Relaxed surfaces of Ba5V5O14 (P-3m1)

Miller indices refer to the conventional cell with roughly a = 5.9 Å, c = 12.3 Å. A slab's termination, or an adsorbate's site, needn't be the most stable one. Unless it was free, the lattice is the bulk crystal's, which may come from another functional.

A (01-11) slab (20 Ba, 56 O and 20 V atoms, net moment 28 μB), relaxed in r2SCAN+U with the first 42 atoms held:
96
Lattice="11.5464 0 0 -2.8866 13.0772 0 0 0 25.0746" pbc="T T F"
O -1.474 9.418 9.637
O 1.474 9.418 9.637
O 4.299 9.418 9.637
O 7.248 9.418 9.637
O 2.887 11.879 9.783
O 8.66 11.879 9.783
O 0 3.808 9.922
O 5.773 3.808 9.922
V 0 7.939 9.938
V 5.773 7.939 9.938
O -1.309 6.398 10.146
O 1.309 6.398 10.146
O 4.464 6.398 10.146
O 7.082 6.398 10.146
Ba 2.887 4.134 10.192
Ba 8.66 4.134 10.192
O 2.887 0.76 10.568
O 8.66 0.76 10.568
Ba 0 1.365 10.857
Ba 5.773 1.365 10.857
Ba 0 11.129 11.288
Ba 5.773 11.129 11.288
Ba 2.887 7.815 11.719
Ba 8.66 7.815 11.719
O 0 8.42 12.008
O 5.773 8.42 12.008
O 1.577 2.782 12.43
O 4.196 2.782 12.43
O 7.351 2.782 12.43
O 9.969 2.782 12.43
Ba 0 5.046 12.384
Ba 5.773 5.046 12.384
V 2.887 1.241 12.638
V 8.66 1.241 12.638
O 2.887 5.372 12.654
O 8.66 5.372 12.654
O 2.887 10.378 12.793
O 8.66 10.378 12.793
O -1.474 12.84 12.939
O 1.474 12.84 12.939
O 4.299 12.84 12.939
O 7.248 12.84 12.939
Ba 8.65 12.978 7.231
Ba 0.082 9.914 7.324
Ba 5.688 9.902 7.315
O 2.884 10.187 7.41
O 8.661 10.303 7.395
O 10.268 4.675 7.822
Ba 8.63 6.682 7.799
Ba 2.931 6.754 7.848
O 4.51 4.699 7.857
O 7.077 4.671 7.858
O 1.315 4.757 7.89
O -0.007 7.435 7.958
O 5.772 7.427 7.96
O 6.094 12.344 7.992
O -0.341 12.375 8.002
V 5.803 3.164 8.101
V -0.012 3.252 8.162
O 10.168 1.746 8.334
O 1.375 1.823 8.289
O 4.324 1.849 8.382
O 7.195 1.812 8.383
V 8.631 0.845 8.742
V 2.903 0.882 8.729
V 5.768 5.599 8.907
V 0.027 5.656 8.868
V 2.887 10.324 9.134
V 8.659 10.297 9.144
V 2.887 11.933 13.442
V 8.66 11.961 13.432
V 8.632 3.524 13.709
V 2.893 3.581 13.669
V 0.03 8.334 13.834
V 5.757 8.298 13.848
O 4.338 7.33 14.195
O -1.507 7.433 14.242
O 1.466 7.37 14.193
O 7.285 7.357 14.29
V 8.672 5.928 14.413
V 2.857 6.015 14.476
O 8.666 1.744 14.618
O 2.887 1.753 14.615
O -0.32 9.912 14.586
O 6.114 9.883 14.57
Ba 5.728 2.424 14.726
O 7.344 4.421 14.685
O 1.582 4.51 14.719
O 4.149 4.479 14.719
Ba 0.029 2.498 14.776
O 9.938 4.504 14.754
O 8.657 11.955 15.181
O 2.889 12.069 15.166
Ba 8.67 9.28 15.345
Ba 5.691 12.344 15.252
Ba 0.085 12.355 15.262

A (01-11) slab (20 Ba, 56 O and 20 V atoms, net moment 28 μB), relaxed in r2SCAN+U with the first 27 atoms held:
96
Lattice="11.5464 0 0 -2.8866 13.0772 0 0 0 25.0746" pbc="T T F"
Ba 8.65 12.978 7.23
Ba 0.082 9.914 7.324
Ba 5.688 9.902 7.314
O 2.884 10.187 7.409
O 8.661 10.303 7.394
O 10.268 4.675 7.821
Ba 8.63 6.682 7.799
Ba 2.931 6.754 7.848
O 4.51 4.699 7.856
O 7.077 4.671 7.857
O 1.315 4.757 7.89
O -0.007 7.435 7.958
O 5.772 7.427 7.96
O 6.094 12.344 7.992
O -0.341 12.375 8.001
V 5.803 3.164 8.1
V -0.012 3.252 8.162
O 10.168 1.746 8.334
O 1.375 1.823 8.288
O 4.324 1.849 8.381
O 7.195 1.812 8.382
V 8.631 0.845 8.741
V 2.903 0.882 8.728
V 5.768 5.599 8.907
V 0.027 5.656 8.868
V 2.887 10.324 9.133
V 8.659 10.297 9.144
O -1.401 9.407 9.641
O 7.2 9.398 9.615
O 1.454 9.461 9.638
O 4.328 9.482 9.661
O 2.817 11.857 9.786
O 8.671 11.888 9.789
O 0.012 3.868 9.941
V 5.766 7.919 9.936
V -0.012 7.971 9.941
O 5.778 3.842 9.95
O -1.317 6.439 10.048
O 4.416 6.449 10.1
O 7.098 6.426 10.097
O 1.323 6.548 10.083
Ba 2.924 4.021 10.156
Ba 8.618 4.002 10.152
O 8.632 0.75 10.583
O 2.886 0.795 10.558
Ba 5.734 1.295 10.765
Ba 0.002 1.329 10.866
Ba 0.032 11.141 11.285
Ba 5.935 11.108 11.294
Ba 8.64 7.872 11.67
Ba 2.891 7.9 11.794
O 5.743 8.431 12.026
O 0.011 8.453 11.965
O 4.185 2.757 12.444
Ba 0.02 5.194 12.407
Ba 5.695 5.183 12.394
O 7.273 2.561 12.495
O 1.498 2.727 12.489
O 9.91 2.732 12.476
V 8.627 1.206 12.591
V 2.863 1.272 12.623
O 2.847 5.316 12.592
O 8.637 5.278 12.564
O 2.644 10.44 12.846
O 8.472 10.406 12.771
O 4.351 12.694 12.888
O -1.37 12.811 12.931
O 1.476 12.921 12.906
O 7.158 12.914 12.935
V 2.847 11.988 13.443
V 8.659 12.002 13.409
V 2.858 3.563 13.649
V 8.587 3.506 13.707
V 0.017 8.354 13.813
V 5.736 8.291 13.866
O 1.425 7.359 14.149
O 4.303 7.318 14.16
O 7.276 7.333 14.214
O -1.531 7.41 14.159
V 8.664 5.919 14.313
V 2.837 5.97 14.441
O -0.385 9.918 14.536
O 2.87 1.747 14.61
O 8.645 1.738 14.567
O 7.294 4.418 14.584
Ba 5.648 2.386 14.695
O 1.541 4.525 14.695
O 4.127 4.499 14.701
O 9.898 4.513 14.728
O 6.063 9.83 14.664
Ba 0.009 2.47 14.756
O 8.651 12.06 15.216
O 2.869 12.172 15.153
Ba 5.744 12.334 15.24
Ba 8.645 9.328 15.281
Ba -0.017 12.375 15.255

A (01-11) slab with H added as an adsorbate (20 Ba, 1 H, 56 O and 20 V atoms, net moment 29 μB), relaxed in r2SCAN+U with the first 27 atoms held:
97
Lattice="11.5464 0 0 -2.8866 13.0772 0 0 0 25.0746" pbc="T T F"
Ba 8.65 12.978 7.23
Ba 0.082 9.914 7.324
Ba 5.688 9.902 7.314
O 2.884 10.187 7.409
O 8.661 10.303 7.394
O 10.268 4.675 7.821
Ba 8.63 6.682 7.799
Ba 2.931 6.754 7.848
O 4.51 4.699 7.856
O 7.077 4.671 7.857
O 1.315 4.757 7.89
O -0.007 7.435 7.958
O 5.772 7.427 7.96
O 6.094 12.344 7.992
O -0.341 12.375 8.001
V 5.803 3.164 8.1
V -0.012 3.252 8.162
O 10.168 1.746 8.334
O 1.375 1.823 8.288
O 4.324 1.849 8.381
O 7.195 1.812 8.382
V 8.631 0.845 8.741
V 2.903 0.882 8.728
V 5.768 5.599 8.907
V 0.027 5.656 8.868
V 2.887 10.324 9.133
V 8.659 10.297 9.144
O 1.511 9.376 9.642
O 7.151 9.405 9.603
O -1.311 9.525 9.6
O 4.346 9.518 9.68
O 2.675 11.848 9.811
O -0.001 3.837 9.944
V 5.758 7.916 9.938
V 0.012 7.954 9.937
O 8.576 11.858 9.945
O 5.772 3.831 9.955
Ba 2.901 4.032 10.133
Ba 8.633 3.999 10.106
O -1.337 6.439 10.065
O 1.334 6.436 10.136
O 4.411 6.441 10.109
O 7.084 6.422 10.114
O 8.623 0.743 10.59
O 2.892 0.834 10.572
Ba 5.733 1.29 10.738
Ba 0.019 1.314 10.848
Ba 0.076 11.214 11.14
Ba 6.018 11.136 11.215
Ba 8.645 7.886 11.625
Ba 2.895 7.9 11.754
O -0.013 8.474 11.975
O 5.735 8.407 12.051
Ba 0.005 5.187 12.345
O 7.306 2.559 12.448
Ba 5.727 5.174 12.355
O 1.489 2.728 12.527
O 9.942 2.736 12.483
V 8.657 1.178 12.572
V 2.884 1.288 12.642
O 4.222 2.798 12.563
O 8.639 5.268 12.551
O 2.906 5.276 12.682
O 2.58 10.423 12.876
O 8.451 10.352 12.891
O 4.37 12.654 12.873
O -1.351 12.817 12.926
O 7.208 12.927 12.942
O 1.513 12.954 12.912
V 2.857 11.97 13.433
V 8.697 11.977 13.393
V 2.818 3.548 13.698
V 8.602 3.519 13.65
V -0.048 8.381 13.752
V 5.733 8.27 13.871
O 1.368 7.326 14.133
O -1.577 7.42 14.09
O 4.258 7.34 14.177
O 7.251 7.291 14.228
V 8.653 5.898 14.316
V 2.753 6.104 14.447
O 8.624 1.709 14.531
O 2.896 1.772 14.645
Ba 5.795 2.207 14.592
O 7.29 4.383 14.573
Ba -0.038 2.412 14.706
O 9.892 4.517 14.726
O -0.367 9.86 14.652
O 1.605 4.489 14.75
O 6.042 9.755 14.759
O 4.217 4.556 14.896
O 2.897 12.191 15.142
O 8.672 12.019 15.214
Ba 0 12.344 15.235
Ba 5.785 12.281 15.204
Ba 8.629 9.304 15.326
H 4.116 4.43 15.843

A (01-11) slab with H added as an adsorbate (20 Ba, 1 H, 56 O and 20 V atoms, net moment 29 μB), relaxed in r2SCAN+U with the first 27 atoms held:
97
Lattice="11.5464 0 0 -2.8866 13.0772 0 0 0 25.0746" pbc="T T F"
Ba 8.65 12.978 7.23
Ba 0.082 9.914 7.324
Ba 5.688 9.902 7.314
O 2.884 10.187 7.409
O 8.661 10.303 7.394
O 10.268 4.675 7.821
Ba 8.63 6.682 7.799
Ba 2.931 6.754 7.848
O 4.51 4.699 7.856
O 7.077 4.671 7.857
O 1.315 4.757 7.89
O -0.007 7.435 7.958
O 5.772 7.427 7.96
O 6.094 12.344 7.992
O -0.341 12.375 8.001
V 5.803 3.164 8.1
V -0.012 3.252 8.162
O 10.168 1.746 8.334
O 1.375 1.823 8.288
O 4.324 1.849 8.381
O 7.195 1.812 8.382
V 8.631 0.845 8.741
V 2.903 0.882 8.728
V 5.768 5.599 8.907
V 0.027 5.656 8.868
V 2.887 10.324 9.133
V 8.659 10.297 9.144
O 1.484 9.404 9.629
O 7.25 9.381 9.632
O -1.427 9.469 9.631
O 4.368 9.542 9.666
O 8.588 11.88 9.747
O 2.693 11.861 9.76
O 0.004 3.845 9.947
V 5.763 7.932 9.947
V -0.015 7.967 9.943
O 5.771 3.854 9.952
O -1.348 6.439 10.051
O 7.076 6.41 10.101
O 1.309 6.477 10.127
O 4.409 6.469 10.089
Ba 2.917 4.032 10.189
Ba 8.626 3.998 10.153
O 8.636 0.73 10.56
O 2.868 0.835 10.565
Ba 5.758 1.277 10.762
Ba 0.01 1.322 10.874
Ba 5.969 11.114 11.345
Ba 0.162 11.2 11.278
Ba 8.633 7.86 11.676
Ba 2.881 7.917 11.779
O 5.724 8.404 12.042
O -0.056 8.479 11.977
Ba 0.002 5.192 12.39
Ba 5.709 5.168 12.394
O 7.302 2.553 12.464
O 1.51 2.669 12.526
O 9.926 2.724 12.49
O 4.203 2.759 12.467
V 8.658 1.19 12.595
V 2.886 1.265 12.624
O 8.639 5.276 12.572
O 2.882 5.335 12.668
O 2.474 10.442 12.732
O 8.493 10.42 12.78
O 4.443 12.701 12.906
O -1.32 12.779 12.941
O 7.225 12.945 12.927
O 1.46 13.013 12.901
V 2.858 11.949 13.436
V 8.684 12.011 13.45
V 8.58 3.491 13.719
V 2.837 3.583 13.702
V -0.072 8.399 13.771
V 5.701 8.284 13.885
O -1.601 7.441 14.103
O 1.357 7.37 14.12
O 7.226 7.306 14.243
O 4.233 7.377 14.21
V 8.635 5.905 14.337
V 2.695 6.099 14.468
O 2.861 1.738 14.611
O 8.657 1.755 14.592
Ba 5.712 2.144 14.553
O 7.268 4.383 14.567
O 6.045 9.835 14.653
O -0.403 9.863 14.689
Ba 0.004 2.463 14.776
O 9.879 4.528 14.751
O 1.591 4.57 14.847
O 4.223 4.589 14.866
O 8.667 12.083 15.232
O 2.894 12.317 15.181
Ba 8.603 9.335 15.301
Ba 0.073 12.349 15.263
Ba 5.674 12.343 15.259
H 4.124 4.471 15.815

A (01-11) slab with H added as an adsorbate (20 Ba, 1 H, 56 O and 20 V atoms, net moment 29 μB), relaxed in r2SCAN+U with the first 27 atoms held:
97
Lattice="11.5464 0 0 -2.8866 13.0772 0 0 0 25.0746" pbc="T T F"
Ba 8.65 12.978 7.23
Ba 0.082 9.914 7.324
Ba 5.688 9.902 7.314
O 2.884 10.187 7.409
O 8.661 10.303 7.394
O 10.268 4.675 7.821
Ba 8.63 6.682 7.799
Ba 2.931 6.754 7.848
O 4.51 4.699 7.856
O 7.077 4.671 7.857
O 1.315 4.757 7.89
O -0.007 7.435 7.958
O 5.772 7.427 7.96
O 6.094 12.344 7.992
O -0.341 12.375 8.001
V 5.803 3.164 8.1
V -0.012 3.252 8.162
O 10.168 1.746 8.334
O 1.375 1.823 8.288
O 4.324 1.849 8.381
O 7.195 1.812 8.382
V 8.631 0.845 8.741
V 2.903 0.882 8.728
V 5.768 5.599 8.907
V 0.027 5.656 8.868
V 2.887 10.324 9.133
V 8.659 10.297 9.144
O -1.401 9.41 9.641
O 7.205 9.391 9.604
O 1.452 9.468 9.642
O 4.327 9.478 9.657
O 2.839 11.862 9.774
O 8.658 11.893 9.78
O 0.019 3.864 9.947
V 5.772 7.918 9.936
V -0.01 7.973 9.944
O 5.776 3.842 9.953
Ba 8.616 3.99 10.132
O -1.31 6.429 10.057
O 4.422 6.444 10.121
O 7.102 6.425 10.098
O 1.33 6.547 10.083
Ba 2.924 4.024 10.168
O 8.624 0.742 10.577
O 2.872 0.822 10.556
Ba 5.722 1.293 10.762
Ba 0.02 1.324 10.858
Ba 0.032 11.135 11.322
Ba 5.938 11.125 11.265
Ba 8.648 7.875 11.668
Ba 2.886 7.914 11.794
O -0.003 8.446 11.959
O 5.767 8.47 12
O 9.892 2.71 12.449
Ba -0.012 5.187 12.4
Ba 5.713 5.176 12.39
O 7.26 2.553 12.484
O 4.178 2.795 12.472
V 8.608 1.187 12.577
V 2.865 1.267 12.635
O 1.461 2.734 12.605
O 8.624 5.256 12.552
O 2.762 5.264 12.654
O 2.541 10.448 12.798
O 8.482 10.401 12.756
O 4.356 12.674 12.885
O 7.167 12.925 12.932
O 1.466 12.975 12.9
O -1.387 12.825 12.951
V 2.817 11.984 13.427
V 8.652 11.988 13.417
V 8.567 3.506 13.692
V 2.9 3.581 13.708
V 5.777 8.309 13.841
V 0.027 8.372 13.816
O 4.367 7.316 14.122
O 7.316 7.333 14.186
O -1.508 7.382 14.173
O 1.441 7.419 14.172
V 8.681 5.912 14.298
V 2.889 6.057 14.458
O -0.417 9.952 14.509
O 8.634 1.725 14.557
O 2.878 1.773 14.639
Ba -0.135 2.237 14.628
O 7.29 4.41 14.587
Ba 5.67 2.318 14.674
O 9.912 4.47 14.689
O 6.098 9.844 14.661
O 4.114 4.428 14.77
O 1.443 4.514 14.905
O 8.63 12.095 15.222
O 2.847 12.19 15.15
Ba 5.68 12.302 15.231
Ba 8.663 9.327 15.284
Ba -0.009 12.385 15.261
H 1.565 4.407 15.852

A (01-11) slab with H added as an adsorbate (20 Ba, 1 H, 56 O and 20 V atoms, net moment 29 μB), relaxed in r2SCAN+U with the first 27 atoms held:
97
Lattice="11.5464 0 0 -2.8866 13.0772 0 0 0 25.0746" pbc="T T F"
Ba 8.65 12.978 7.23
Ba 0.082 9.914 7.324
Ba 5.688 9.902 7.314
O 2.884 10.187 7.409
O 8.661 10.303 7.394
O 10.268 4.675 7.821
Ba 8.63 6.682 7.799
Ba 2.931 6.754 7.848
O 4.51 4.699 7.856
O 7.077 4.671 7.857
O 1.315 4.757 7.89
O -0.007 7.435 7.958
O 5.772 7.427 7.96
O 6.094 12.344 7.992
O -0.341 12.375 8.001
V 5.803 3.164 8.1
V -0.012 3.252 8.162
O 10.168 1.746 8.334
O 1.375 1.823 8.288
O 4.324 1.849 8.381
O 7.195 1.812 8.382
V 8.631 0.845 8.741
V 2.903 0.882 8.728
V 5.768 5.599 8.907
V 0.027 5.656 8.868
V 2.887 10.324 9.133
V 8.659 10.297 9.144
O 1.477 9.417 9.634
O 7.253 9.379 9.622
O -1.429 9.466 9.645
O 4.368 9.532 9.658
O 2.729 11.87 9.739
O 8.57 11.882 9.742
O 0.007 3.844 9.946
V 5.774 7.936 9.941
V -0.004 7.964 9.949
O 5.771 3.855 9.954
O -1.334 6.427 10.059
O 7.09 6.417 10.093
O 1.328 6.479 10.109
O 4.422 6.469 10.103
Ba 2.908 4.036 10.169
Ba 8.619 3.993 10.151
O 8.631 0.745 10.561
O 2.86 0.839 10.56
Ba 5.722 1.274 10.795
Ba 0.013 1.326 10.861
Ba 5.945 11.158 11.291
Ba 0.176 11.156 11.352
Ba 8.677 7.849 11.682
Ba 2.865 7.922 11.776
O 0.009 8.421 12.014
O 5.783 8.441 12.018
Ba -0.008 5.186 12.377
Ba 5.724 5.159 12.397
O 7.263 2.556 12.496
O 9.897 2.721 12.465
O 4.19 2.796 12.47
V 8.629 1.195 12.597
V 2.844 1.303 12.629
O 1.445 2.787 12.57
O 8.64 5.266 12.58
O 2.78 5.311 12.678
O 2.583 10.459 12.652
O 8.47 10.4 12.779
O 4.48 12.689 12.913
O -1.369 12.815 12.936
O 1.419 12.954 12.941
O 7.226 12.97 12.927
V 2.877 11.962 13.435
V 8.668 11.993 13.437
V 8.558 3.508 13.712
V 2.872 3.568 13.682
V 0.024 8.349 13.841
V 5.809 8.322 13.816
O 4.362 7.319 14.147
O 7.307 7.346 14.21
O -1.513 7.39 14.188
O 1.482 7.395 14.191
V 8.704 5.907 14.369
V 2.948 6.11 14.453
O 2.83 1.804 14.632
O 8.663 1.764 14.59
Ba -0.124 2.242 14.636
O 7.287 4.42 14.593
O -0.368 9.879 14.625
Ba 5.652 2.287 14.668
O 4.082 4.513 14.742
O 9.896 4.49 14.749
O 6.068 9.811 14.704
O 1.46 4.591 14.872
O 8.659 12.091 15.224
O 2.911 12.32 15.185
Ba 0.093 12.386 15.227
Ba 8.663 9.343 15.312
Ba 5.643 12.334 15.262
H 1.497 4.5 15.829

A (01-11) slab with H added as an adsorbate (20 Ba, 1 H, 56 O and 20 V atoms, net moment 29 μB), relaxed in r2SCAN+U with the first 27 atoms held:
97
Lattice="11.5464 0 0 -2.8866 13.0772 0 0 0 25.0746" pbc="T T F"
Ba 8.65 12.978 7.23
Ba 0.082 9.914 7.324
Ba 5.688 9.902 7.314
O 2.884 10.187 7.409
O 8.661 10.303 7.394
O 10.268 4.675 7.821
Ba 8.63 6.682 7.799
Ba 2.931 6.754 7.848
O 4.51 4.699 7.856
O 7.077 4.671 7.857
O 1.315 4.757 7.89
O -0.007 7.435 7.958
O 5.772 7.427 7.96
O 6.094 12.344 7.992
O -0.341 12.375 8.001
V 5.803 3.164 8.1
V -0.012 3.252 8.162
O 10.168 1.746 8.334
O 1.375 1.823 8.288
O 4.324 1.849 8.381
O 7.195 1.812 8.382
V 8.631 0.845 8.741
V 2.903 0.882 8.728
V 5.768 5.599 8.907
V 0.027 5.656 8.868
V 2.887 10.324 9.133
V 8.659 10.297 9.144
O -1.41 9.396 9.642
O 7.189 9.413 9.618
O 4.314 9.458 9.648
O 1.438 9.483 9.651
O 2.878 11.859 9.782
O 8.699 11.884 9.796
O 0.013 3.872 9.938
V 5.754 7.919 9.937
V -0.022 7.97 9.946
O 5.78 3.845 9.953
O -1.321 6.44 10.048
O 4.412 6.442 10.102
O 7.092 6.428 10.115
O 1.316 6.549 10.088
Ba 2.938 4.017 10.155
Ba 8.623 4.008 10.184
O 2.906 0.786 10.554
O 8.629 0.761 10.579
Ba 0.005 1.321 10.839
Ba 5.763 1.306 10.777
Ba -0.014 11.136 11.29
Ba 5.882 11.111 11.309
Ba 8.623 7.886 11.671
Ba 2.869 7.9 11.793
O -0.033 8.435 11.996
O 5.684 8.454 11.998
O 1.55 2.717 12.436
Ba 0.054 5.18 12.396
Ba 5.707 5.2 12.405
O 7.332 2.637 12.483
O 9.993 2.7 12.476
O 4.228 2.767 12.463
V 8.648 1.222 12.587
V 2.906 1.27 12.604
O 2.859 5.318 12.597
O 8.739 5.295 12.636
O 2.727 10.436 12.84
O 8.507 10.405 12.766
O 4.333 12.751 12.886
O -1.388 12.85 12.93
O 1.461 12.879 12.881
O 7.142 12.896 12.946
V 2.857 11.994 13.436
V 8.657 12.006 13.402
V 8.652 3.515 13.724
V 2.883 3.558 13.652
V -0.029 8.335 13.843
V 5.659 8.36 13.842
O 1.36 7.312 14.172
O -1.59 7.433 14.241
O 4.243 7.367 14.164
O 7.215 7.443 14.174
V 8.579 6.017 14.349
V 2.837 5.961 14.447
O -0.383 9.919 14.541
O 2.9 1.736 14.593
O 8.63 1.722 14.593
Ba 0.095 2.24 14.587
O 6.021 9.918 14.605
Ba 5.735 2.478 14.719
O 1.564 4.463 14.683
O 4.156 4.529 14.711
O 7.391 4.58 14.761
O 10.106 4.551 14.787
O 2.86 12.181 15.148
O 8.657 12.115 15.21
Ba 0.028 12.372 15.247
Ba 8.578 9.388 15.279
Ba 5.711 12.371 15.275
H 10.21 4.618 15.74

A (01-11) slab with H added as an adsorbate (20 Ba, 1 H, 56 O and 20 V atoms, net moment 29 μB), relaxed in r2SCAN+U with the first 27 atoms held:
97
Lattice="11.5464 0 0 -2.8866 13.0772 0 0 0 25.0746" pbc="T T F"
Ba 8.65 12.978 7.23
Ba 0.082 9.914 7.324
Ba 5.688 9.902 7.314
O 2.884 10.187 7.409
O 8.661 10.303 7.394
O 10.268 4.675 7.821
Ba 8.63 6.682 7.799
Ba 2.931 6.754 7.848
O 4.51 4.699 7.856
O 7.077 4.671 7.857
O 1.315 4.757 7.89
O -0.007 7.435 7.958
O 5.772 7.427 7.96
O 6.094 12.344 7.992
O -0.341 12.375 8.001
V 5.803 3.164 8.1
V -0.012 3.252 8.162
O 10.168 1.746 8.334
O 1.375 1.823 8.288
O 4.324 1.849 8.381
O 7.195 1.812 8.382
V 8.631 0.845 8.741
V 2.903 0.882 8.728
V 5.768 5.599 8.907
V 0.027 5.656 8.868
V 2.887 10.324 9.133
V 8.659 10.297 9.144
O -1.452 9.348 9.632
O 4.256 9.36 9.63
O 7.163 9.46 9.622
O 1.388 9.582 9.669
O 3.123 11.85 9.775
O 8.787 11.885 9.773
O 0.012 3.861 9.945
V 5.766 7.916 9.933
V -0.012 7.977 9.95
O 5.78 3.845 9.95
Ba 2.94 4.006 10.136
O -1.298 6.425 10.059
O 4.444 6.42 10.12
O 7.122 6.434 10.099
O 1.343 6.559 10.075
Ba 8.617 4.007 10.159
O 2.9 0.775 10.555
O 8.651 0.813 10.577
Ba 5.774 1.306 10.772
Ba -0.017 1.315 10.858
Ba -0.248 11.116 11.32
Ba 5.676 11.119 11.291
Ba 8.633 7.891 11.663
Ba 2.887 7.898 11.791
O 0 8.43 12.007
O 5.727 8.446 11.988
O 1.571 2.699 12.437
Ba 0.087 5.173 12.388
Ba 5.721 5.184 12.382
O 4.251 2.73 12.457
O 7.323 2.786 12.482
V 2.915 1.242 12.597
V 8.637 1.266 12.624
O 10.044 2.707 12.593
O 2.895 5.306 12.584
O 8.82 5.286 12.64
O 8.735 10.42 12.721
O 3.076 10.447 12.824
O 1.404 12.739 12.849
O 4.251 12.929 12.893
O 7.044 12.766 12.961
O -1.415 12.876 12.987
V 2.881 11.998 13.424
V 8.608 12.017 13.427
V 2.919 3.545 13.628
V 8.654 3.492 13.708
V 5.706 8.357 13.832
V 0.023 8.311 13.853
O 1.417 7.295 14.162
O -1.541 7.411 14.245
O 4.291 7.364 14.168
O 7.255 7.418 14.18
V 8.639 6.022 14.328
V 2.911 5.941 14.438
O 2.954 1.723 14.586
O 8.617 1.763 14.64
Ba 0.195 2.248 14.646
O -0.299 9.887 14.573
O 6.104 9.92 14.568
Ba 5.763 2.453 14.722
O 1.623 4.452 14.678
O 4.222 4.522 14.69
O 7.461 4.518 14.747
O 10.097 4.493 14.836
O 2.852 12.177 15.138
Ba 8.637 9.401 15.241
O 8.615 12.149 15.23
Ba 0.045 12.357 15.239
Ba 5.717 12.375 15.259
H 9.981 4.445 15.79

A (01-11) slab with H added as an adsorbate (20 Ba, 1 H, 56 O and 20 V atoms, net moment 29 μB), relaxed in r2SCAN+U with the first 27 atoms held:
97
Lattice="11.5464 0 0 -2.8866 13.0772 0 0 0 25.0746" pbc="T T F"
Ba 8.65 12.978 7.23
Ba 0.082 9.914 7.324
Ba 5.688 9.902 7.314
O 2.884 10.187 7.409
O 8.661 10.303 7.394
O 10.268 4.675 7.821
Ba 8.63 6.682 7.799
Ba 2.931 6.754 7.848
O 4.51 4.699 7.856
O 7.077 4.671 7.857
O 1.315 4.757 7.89
O -0.007 7.435 7.958
O 5.772 7.427 7.96
O 6.094 12.344 7.992
O -0.341 12.375 8.001
V 5.803 3.164 8.1
V -0.012 3.252 8.162
O 10.168 1.746 8.334
O 1.375 1.823 8.288
O 4.324 1.849 8.381
O 7.195 1.812 8.382
V 8.631 0.845 8.741
V 2.903 0.882 8.728
V 5.768 5.599 8.907
V 0.027 5.656 8.868
V 2.887 10.324 9.133
V 8.659 10.297 9.144
O -1.443 9.345 9.633
O 4.26 9.365 9.64
O 7.157 9.46 9.623
O 1.39 9.579 9.658
O 3.101 11.849 9.778
O 8.789 11.887 9.774
O 0.016 3.867 9.944
V 5.772 7.916 9.931
V -0.002 7.978 9.947
O 5.784 3.843 9.951
Ba 2.934 4.007 10.139
O -1.289 6.426 10.072
O 4.447 6.42 10.121
O 7.127 6.44 10.082
O 1.351 6.568 10.067
Ba 8.613 4.004 10.167
O 2.889 0.782 10.554
O 8.636 0.803 10.576
Ba 5.764 1.296 10.755
Ba -0.023 1.321 10.872
Ba -0.241 11.119 11.319
Ba 5.688 11.109 11.3
Ba 8.632 7.898 11.657
Ba 2.916 7.895 11.793
O 0.046 8.443 11.972
O 5.769 8.427 12.023
O 4.225 2.706 12.429
Ba 0.07 5.189 12.396
Ba 5.713 5.172 12.378
O 1.55 2.735 12.456
O 10.035 2.697 12.55
O 7.317 2.782 12.528
V 2.868 1.252 12.595
V 8.626 1.256 12.622
O 2.886 5.312 12.59
O 8.58 5.292 12.626
O 8.703 10.429 12.722
O 3.053 10.447 12.83
O 1.392 12.765 12.868
O 4.23 12.932 12.898
O 7.012 12.749 12.97
O -1.425 12.867 12.963
V 2.862 11.996 13.432
V 8.598 12.032 13.423
V 2.896 3.551 13.634
V 8.685 3.481 13.717
V 0.08 8.348 13.82
V 5.76 8.321 13.867
O 4.36 7.312 14.189
O -1.454 7.408 14.2
O 1.485 7.354 14.154
O 7.337 7.416 14.23
V 8.707 6.026 14.314
V 2.894 5.943 14.444
O -0.289 9.929 14.518
O 2.908 1.73 14.584
O 8.586 1.763 14.637
Ba 5.646 2.254 14.6
O 6.107 9.88 14.611
O 1.579 4.514 14.693
O 4.182 4.466 14.689
O 9.886 4.494 14.737
Ba 0.061 2.45 14.751
O 7.222 4.543 14.771
O 2.84 12.204 15.145
Ba 8.703 9.404 15.233
O 8.613 12.137 15.227
Ba -0.017 12.381 15.244
Ba 5.721 12.36 15.261
H 7.141 4.592 15.727
